Relaxed point defects in AlRuO4 (P21/c)

Each is one defect in a periodic cell, named by the atoms that it adds and removes. Nearby atoms may have rearranged, and its site needn't be the most stable one. Unless it was free, the lattice is the bulk crystal's, which may come from another functional.

One interstitial Si atom (Al16O64Ru16Si), relaxed in r2SCAN with the lattice free:
97
Lattice="-2.1966 -8.9864 4.918 0.0016 17.9769 0.008 -6.4014 17.9718 -9.7876" pbc="T T T"
O -6.336 27.951 -8.168
O -6.352 18.827 -8.133
O -6.369 23.363 -8.066
O -6.396 32.46 -8.107
Al -7.416 20.17 -7.442
Al -7.476 24.765 -7.369
Ru -4.816 22.459 -7.332
O -5.987 16.604 -6.597
O -5.955 21.063 -6.634
O -5.976 25.63 -6.62
O -5.995 30.13 -6.609
O -7.522 19.404 -5.651
O -7.441 28.351 -5.65
O -4.699 14.366 -5.616
O -7.461 14.836 -5.596
O -4.707 18.823 -5.631
O -4.756 23.352 -5.614
O -7.532 23.957 -5.632
O -4.724 27.888 -5.624
Al -8.467 20.78 -4.989
Al -8.535 9.087 -4.924
Al -3.226 9.074 -4.884
Ru -5.888 11.286 -4.889
Al -3.206 13.49 -4.892
Ru -5.885 15.714 -4.879
Al -3.225 17.924 -4.878
Ru -5.772 20.224 -4.873
Al -3.224 22.492 -4.875
Ru -5.803 24.795 -4.875
O -7.045 8.144 -4.176
O -7.066 21.514 -4.158
O -4.31 7.667 -4.099
O -4.372 12.162 -4.114
O -7.092 12.631 -4.145
O -4.356 16.614 -4.116
O -7.072 17.13 -4.148
O -4.292 21.139 -4.079
O -5.809 5.871 -3.173
O -3.186 9.941 -3.206
O -5.833 10.375 -3.168
O -3.133 14.369 -3.184
O -5.826 14.862 -3.16
O -3.161 18.863 -3.199
O -3.155 23.394 -3.184
O -5.756 19.36 -3.149
Ru -1.608 4.529 -2.433
Al -4.294 6.74 -2.42
Ru -6.98 8.97 -2.425
Ru -1.633 9.043 -2.426
Al -4.32 11.257 -2.438
Ru -1.607 13.469 -2.445
Al -4.337 15.733 -2.438
Ru -6.973 18.017 -2.44
Ru -1.664 17.954 -2.424
Al -4.296 20.256 -2.402
Ru -6.96 22.469 -2.421
O -2.778 3.124 -1.691
O -2.788 7.654 -1.674
O -5.447 8.076 -1.663
O -2.813 12.141 -1.657
O -5.47 12.593 -1.652
O -2.87 16.608 -1.717
O -5.485 17.12 -1.653
O -5.432 3.611 -1.631
O -4.349 14.851 -0.768
O -1.532 5.378 -0.697
O -4.239 5.85 -0.728
O -1.504 9.928 -0.68
O -4.299 10.325 -0.739
O -1.508 14.447 -0.672
O -1.539 18.816 -0.689
O -4.247 19.347 -0.73
Ru -2.702 2.246 0.012
Al -0.016 4.51 0.02
Ru -2.722 6.738 0.025
Al -0.03 8.91 0.017
Ru -2.884 15.784 0.037
Ru -2.825 11.199 0.056
Si -0.234 15.054 0.185
O -1.139 3.13 0.74
O -0.975 16.48 0.706
O -3.932 -0.827 0.763
O -3.89 3.621 0.778
O -1.171 7.646 0.78
O -3.906 8.103 0.767
O -3.91 12.631 0.776
O -1.257 12.095 0.854
O -2.618 1.353 1.718
O -2.668 -3.057 1.777
O -2.611 5.856 1.759
O -2.677 10.355 1.779
Al -1.162 11.247 2.519
Al -1.198 -2.202 2.608
O -2.269 -5.353 3.246
O -2.277 3.478 3.172
O -2.27 8.104 3.236
O -2.243 -0.857 3.261
